Relaxed point defects in NbGe2 (P6222)

Each is one defect in a periodic cell, named by the atoms that it adds and removes. Nearby atoms may have rearranged, and its site needn't be the most stable one. Unless it was free, the lattice is the bulk crystal's, which may come from another functional.

Ga in place of one Nb atom (GaGe48Nb23), relaxed in r2SCAN:
72
Lattice="4.9795 8.6247 0 4.9795 -8.6247 0 0 0 -13.5527" pbc="T T T"
Nb 4.982 -4.304 -13.551
Ge 4.894 -7.15 -13.532
Ge 4.957 -1.435 -13.534
Ga 2.485 0.585 -13.54
Ge 2.492 3.158 -13.548
Ge 3.719 -5.026 -11.286
Ge 6.261 -3.6 -11.286
Nb 3.737 -2.174 -11.256
Ge 1.327 -0.753 -11.301
Ge 6.229 -0.725 -11.279
Ge 8.75 0.696 -11.28
Nb 1.282 2.147 -11.305
Nb 6.224 2.139 -11.282
Ge 3.739 3.606 -11.266
Ge 6.26 5.001 -11.28
Nb 3.776 6.469 -11.293
Ge 3.766 0.679 -11.241
Ge 6.259 -5.038 -9.036
Ge 3.724 -3.625 -9.024
Nb 6.241 -2.166 -9.025
Ge 3.767 -0.738 -9.008
Ge 8.76 -0.721 -9.03
Ge 1.226 0.689 -9.047
Ge 6.205 0.698 -9.025
Nb 8.718 2.14 -9.033
Nb 3.746 2.154 -9.013
Ge 6.253 3.588 -9.026
Ge 3.724 5.018 -9.029
Nb 6.23 6.443 -9.01
Ge 4.988 -7.228 -6.787
Nb 4.986 -4.33 -6.778
Ge 2.495 -2.929 -6.776
Ge 7.474 -2.924 -6.774
Ge 4.987 -1.426 -6.778
Nb 2.495 -0.01 -6.777
Nb 7.474 -0.018 -6.776
Ge 4.98 1.396 -6.763
Ge 2.494 2.896 -6.774
Ge 7.474 2.887 -6.776
Nb 4.982 4.294 -6.771
Ge 4.982 7.198 -6.773
Ge 3.714 -5.037 -4.524
Ge 6.243 -3.608 -4.52
Nb 3.739 -2.182 -4.544
Ge 1.222 -0.737 -4.545
Ge 6.188 -0.721 -4.521
Ge 3.762 0.689 -4.504
Ge 8.743 0.698 -4.526
Nb 6.229 2.14 -4.519
Nb 1.243 2.153 -4.535
Ge 3.71 3.585 -4.512
Ge 6.245 5 -4.527
Nb 3.728 6.458 -4.525
Ge 6.226 -5.022 -2.281
Ge 3.706 -3.624 -2.273
Nb 6.19 -2.157 -2.259
Ge 3.658 -0.756 -2.255
Ge 8.713 -0.724 -2.271
Ge 1.224 0.67 -2.305
Ge 6.193 0.696 -2.271
Nb 8.721 2.138 -2.268
Ge 6.246 3.596 -2.264
Ge 3.703 5.022 -2.265
Nb 6.226 6.449 -2.297
Nb 3.7 2.141 -2.241
Ge 2.493 -2.9 -0.002
Ge 7.47 -2.822 0.001
Nb 7.47 0.008 0.001
Ge 5.067 1.472 -0.015
Ge 7.471 2.944 0.001
Nb 4.981 4.319 0
Ge 5.004 7.19 -0.02

Ga in place of one Ge atom (GaGe47Nb24), relaxed in r2SCAN:
72
Lattice="4.9795 8.6247 0 4.9795 -8.6247 0 0 0 -13.5527" pbc="T T T"
Nb 7.45 -0.013 -13.55
Ge 2.452 2.874 -13.548
Ge 3.728 -5.029 -11.3
Ge 6.251 -3.606 -11.29
Nb 3.733 -2.157 -11.294
Ge 1.219 -0.698 -11.301
Ge 6.209 -0.704 -11.289
Ge 3.761 0.705 -11.291
Ge 8.758 0.714 -11.32
Nb 1.261 2.16 -11.256
Nb 6.227 2.158 -11.298
Ge 3.708 3.606 -11.298
Ge 6.251 5.015 -11.296
Nb 3.74 6.464 -11.29
Nb 3.737 -6.47 -9.036
Ge 6.248 -5.012 -9.026
Ge 3.712 -3.61 -9.038
Nb 1.246 -2.158 -9.036
Nb 6.227 -2.154 -9.034
Ge 3.758 -0.707 -9.035
Ge 8.739 -0.698 -9.045
Ge 1.223 0.698 -9.028
Ge 6.204 0.707 -9.038
Nb 3.733 2.157 -9.035
Ge 6.248 3.608 -9.037
Ge 3.715 5.017 -9.035
Ge 4.979 -7.214 -6.776
Nb 4.979 -4.31 -6.776
Ge 2.487 -2.9 -6.778
Ge 7.472 -2.9 -6.775
Ge 4.979 -1.414 -6.776
Nb 2.491 -0.002 -6.773
Nb 7.468 -0.002 -6.78
Ge 4.979 1.409 -6.776
Ge 2.49 2.9 -6.774
Ge 7.469 2.9 -6.778
Nb 4.979 4.31 -6.776
Ge 4.979 7.213 -6.776
Nb 6.222 -6.47 -4.517
Ge 3.711 -5.012 -4.527
Ge 6.247 -3.61 -4.515
Nb 3.732 -2.154 -4.519
Ge 1.22 -0.698 -4.508
Ge 6.201 -0.707 -4.518
Ge 3.755 0.707 -4.515
Ge 8.736 0.698 -4.525
Nb 6.226 2.157 -4.518
Ge 3.711 3.608 -4.515
Ge 6.243 5.017 -4.518
Nb 3.734 6.467 -4.516
Ge 6.231 -5.029 -2.253
Ge 3.708 -3.606 -2.262
Nb 6.226 -2.157 -2.259
Ge 3.75 -0.704 -2.264
Ge 8.74 -0.698 -2.252
Ge 6.198 0.705 -2.261
Nb 3.732 2.158 -2.255
Nb 8.698 2.16 -2.297
Ge 6.251 3.606 -2.254
Ge 3.708 5.015 -2.257
Nb 6.219 6.464 -2.262
Ge 1.201 0.714 -2.232
Ga 4.979 -7.195 0
Nb 4.979 -4.28 0
Ge 2.483 -2.904 -0.001
Ge 7.476 -2.904 0.001
Ge 4.979 -1.411 0
Nb 2.509 -0.013 -0.002
Ge 4.979 1.42 0
Ge 7.507 2.874 -0.004
Nb 4.979 4.311 0
Ge 4.979 7.237 0
